Relaxed crystal structures

Ti4MnGa3 (P4/mmm), relaxed in r2SCAN:
{"group": "P4/mmm", "cell": {"a": 5.71, "c": 3.843}, "sites": [["Mn", "1a", 0, 0, 0], ["Ga", "1c", 0.5, 0.5, 0], ["Ga", "2f", 0, 0.5, 0], ["Ti", "4k", 0.2483, 0.2483, 0.5]]}

Ti4MnGaAl2 (P4/mmm), relaxed in r2SCAN:
{"group": "P4/mmm", "cell": {"a": 5.616, "c": 4.065}, "sites": [["Mn", "1a", 0, 0, 0], ["Ga", "1c", 0.5, 0.5, 0], ["Al", "2f", 0, 0.5, 0], ["Ti", "4k", 0.2466, 0.2466, 0.5]]}

Ti4MnGaAl2 (Pmmm), relaxed in r2SCAN:
{"group": "Pmmm", "cell": {"a": 5.625, "b": 5.63, "c": 4.047}, "sites": [["Mn", "1a", 0, 0, 0], ["Ga", "1b", 0.5, 0, 0], ["Al", "1e", 0, 0.5, 0], ["Al", "1f", 0.5, 0.5, 0], ["Ti", "4z", 0.2471, 0.2468, 0.5]]}

Ti4MnInGa2 (P4/mmm), relaxed in r2SCAN:
{"group": "P4/mmm", "cell": {"a": 5.718, "c": 4.074}, "sites": [["Mn", "1a", 0, 0, 0], ["In", "1c", 0.5, 0.5, 0], ["Ga", "2f", 0, 0.5, 0], ["Ti", "4k", 0.2396, 0.2396, 0.5]]}

Ti4MnIn3 (P4/mmm), relaxed in r2SCAN:
{"group": "P4/mmm", "cell": {"a": 5.879, "c": 4.293}, "sites": [["Mn", "1a", 0, 0, 0], ["In", "1c", 0.5, 0.5, 0], ["In", "2f", 0, 0.5, 0], ["Ti", "4k", 0.2385, 0.2385, 0.5]]}

Ti4MnIn2Ga (P4/mmm), relaxed in r2SCAN:
{"group": "P4/mmm", "cell": {"a": 4.132, "c": 8.15}, "sites": [["Mn", "1a", 0, 0, 0], ["Ga", "1c", 0.5, 0.5, 0], ["In", "1b", 0, 0, 0.5], ["In", "1d", 0.5, 0.5, 0.5], ["Ti", "4i", 0, 0.5, 0.2253]]}

Ti4MnIn2Al (P4/mmm), relaxed in r2SCAN:
{"group": "P4/mmm", "cell": {"a": 4.129, "c": 8.238}, "sites": [["Mn", "1a", 0, 0, 0], ["Al", "1c", 0.5, 0.5, 0], ["In", "1b", 0, 0, 0.5], ["In", "1d", 0.5, 0.5, 0.5], ["Ti", "4i", 0, 0.5, 0.2278]]}

Ti4MnInGa2 (Pmmm), relaxed in r2SCAN:
{"group": "Pmmm", "cell": {"a": 5.791, "b": 5.792, "c": 3.962}, "sites": [["Mn", "1a", 0, 0, 0], ["In", "1b", 0.5, 0, 0], ["Ga", "1e", 0, 0.5, 0], ["Ga", "1f", 0.5, 0.5, 0], ["Ti", "4z", 0.2353, 0.2577, 0.5]]}

Ti4MnIn2Ga (Pmmm), relaxed in r2SCAN:
{"group": "Pmmm", "cell": {"a": 5.899, "b": 5.854, "c": 4.062}, "sites": [["Mn", "1a", 0, 0, 0], ["In", "1b", 0.5, 0, 0], ["Ga", "1e", 0, 0.5, 0], ["In", "1f", 0.5, 0.5, 0], ["Ti", "4z", 0.2265, 0.2493, 0.5]]}

Ti4MnInGaAl (Pmmm), relaxed in r2SCAN:
{"group": "Pmmm", "cell": {"a": 5.707, "b": 5.725, "c": 4.115}, "sites": [["Mn", "1a", 0, 0, 0], ["Ga", "1b", 0.5, 0, 0], ["Al", "1e", 0, 0.5, 0], ["In", "1f", 0.5, 0.5, 0], ["Ti", "4z", 0.2401, 0.239, 0.5]]}
